Relaxed structures: ZnS0.5Te0.5/In0.125Al0.875P on GaAs0.71P0.29(110)

Each layer is strained to the substrate's lattice, and an alloy is one quasirandom cell.

Bulk In0.125Al0.875P, strained in its (110) plane (14 Al, 2 In and 16 P atoms), relaxed in r2SCAN+rVV10:
32
Lattice="7.9026 0 0 0 11.176 0 0 0 7.7356" pbc="T T T"
P 5.925 4.202 0.967
Al 3.966 5.602 0.981
Al 7.888 5.605 0.98
P 2.075 9.699 0.967
P 5.827 9.676 0.976
Al 3.966 11.141 0.985
In 7.889 11.134 0.988
P 1.976 4.287 1.06
P 3.951 1.407 2.901
Al 1.991 2.818 2.915
Al 5.913 2.811 2.915
P 3.962 6.992 2.914
P 7.893 7.015 2.901
Al 5.913 8.348 2.917
Al 1.991 8.354 2.918
P 0.004 1.494 2.995
P 1.982 4.308 4.741
P 5.915 4.222 4.836
Al 3.964 5.601 4.822
Al 7.886 5.609 4.821
P 1.974 9.787 4.833
P 5.929 9.765 4.821
Al 3.967 11.145 4.818
Al 7.888 11.151 4.814
P 7.802 1.404 6.675
Al 5.912 8.347 6.749
P 4.052 1.317 6.771
In 1.994 2.801 6.757
Al 5.909 2.808 6.756
P 3.951 6.971 6.757
P 7.902 6.994 6.768
Al 1.99 8.351 6.751

A superlattice of the two layers (28 Al, 4 In, 32 P, 16 S, 16 Te and 32 Zn atoms), relaxed in r2SCAN:
128
Lattice="7.9026 0 0 0 11.176 0 0 0 31.9918" pbc="T T T"
Zn 3.811 0.007 0.831
Zn -0.001 5.53 0.801
Zn 3.951 5.489 0.79
S 5.948 4.117 0.877
S 1.937 9.76 0.896
Zn 0.12 0.151 1.043
Te 5.951 9.734 1.042
S 1.947 4.2 1.074
Zn 6.07 2.789 2.832
Zn 1.971 8.513 2.877
Te 3.899 1.406 3.044
S 0.058 1.453 3.03
Te 3.889 6.804 3.029
Zn 1.84 2.963 3.103
Te 0.048 6.813 3.099
Zn 5.911 8.324 3.188
Zn 0.021 0.36 5.142
S 1.897 4.007 5.246
Te 5.965 4.023 5.157
Zn 3.754 5.359 5.159
Te 1.925 9.802 5.162
Te 5.97 9.853 5.242
Zn 3.921 0.213 5.381
Zn 0.156 5.539 5.371
Te 3.916 6.854 7.247
Zn 6.121 8.205 7.235
S 0.05 1.425 7.275
S 3.895 1.464 7.325
Zn 1.948 2.784 7.278
S 0.071 6.833 7.306
Zn 5.946 2.626 7.359
Zn 1.819 8.379 7.365
Zn 3.783 0.001 9.139
S 5.987 4.051 9.211
Zn 0.01 5.41 9.17
S 1.907 9.824 9.202
Zn 0.136 0.165 9.274
S 1.93 4.063 9.254
Zn 3.963 5.239 9.264
Te 5.963 9.797 9.268
Zn 1.964 8.549 11.14
Zn 6.087 2.779 11.154
S 0.068 1.449 11.259
Zn 1.843 2.947 11.344
Te 3.891 6.837 11.299
Te 3.912 1.402 11.352
Te 0.052 6.829 11.369
Zn 5.923 8.377 11.414
Zn 0.019 0.344 13.344
Te 5.957 4.022 13.447
Zn 3.758 5.355 13.401
Te 1.921 9.783 13.443
S 1.894 4.017 13.477
Te 5.99 9.823 13.533
Zn 3.936 0.161 13.675
Zn 0.136 5.543 13.662
S 0.025 1.481 15.423
Te 3.947 6.878 15.478
S 3.925 1.41 15.65
Zn 1.962 2.847 15.564
S 0.03 6.872 15.622
Zn 5.933 2.74 15.725
Zn 1.849 8.392 15.674
Zn 6.088 8.362 15.682
In 0.008 0.013 17.518
Al 3.944 0.007 17.508
P 1.957 4.188 17.481
Al 0.01 5.554 17.545
P 2.065 9.766 17.518
P 5.84 9.775 17.501
P 5.954 4.189 17.559
Al 3.951 5.454 17.657
P 3.955 1.439 19.424
Al 1.985 2.832 19.413
P 3.961 7.026 19.438
P 7.898 7.054 19.392
Al 1.991 8.399 19.444
Al 5.916 8.403 19.414
P 0.003 1.523 19.536
Al 5.923 2.834 19.488
P 1.987 4.346 21.23
Al 7.889 5.647 21.325
P 5.929 9.781 21.345
Al 3.97 11.167 21.333
Al 7.889 11.163 21.346
P 5.916 4.264 21.386
Al 3.967 5.646 21.355
P 1.979 9.81 21.373
P 7.804 1.431 23.201
P 4.054 1.351 23.275
In 1.995 2.836 23.253
Al 5.914 2.839 23.29
P 0.004 7.022 23.276
P 3.951 7.001 23.291
Al 1.992 8.381 23.287
Al 5.915 8.371 23.268
Al 3.968 -0.001 25.222
P 5.931 4.228 25.236
Al 3.966 5.623 25.237
Al 7.891 5.631 25.219
P 2.076 9.735 25.233
P 5.83 9.714 25.214
In 7.892 -0.001 25.269
P 1.976 4.308 25.31
P 3.955 1.437 27.133
P 7.895 7.051 27.125
Al 5.915 8.384 27.146
Al 1.993 2.841 27.17
Al 5.915 2.843 27.185
P 3.966 7.021 27.155
Al 1.995 8.384 27.178
P 0.003 1.521 27.297
P 1.986 4.342 28.993
Al 7.897 5.638 29.034
P 5.929 9.799 29.049
Al 3.967 0.011 29.053
Al 7.892 0.007 29.135
P 5.923 4.255 29.108
Al 3.963 5.642 29.069
P 1.979 9.826 29.097
Al 5.935 8.264 30.868
P 4.043 1.377 30.973
In 1.969 2.777 30.956
Al 5.938 2.778 30.985
P 0.024 6.99 30.968
P 3.928 7.002 30.992
Al 1.966 8.373 30.987
P 7.815 1.366 31.068
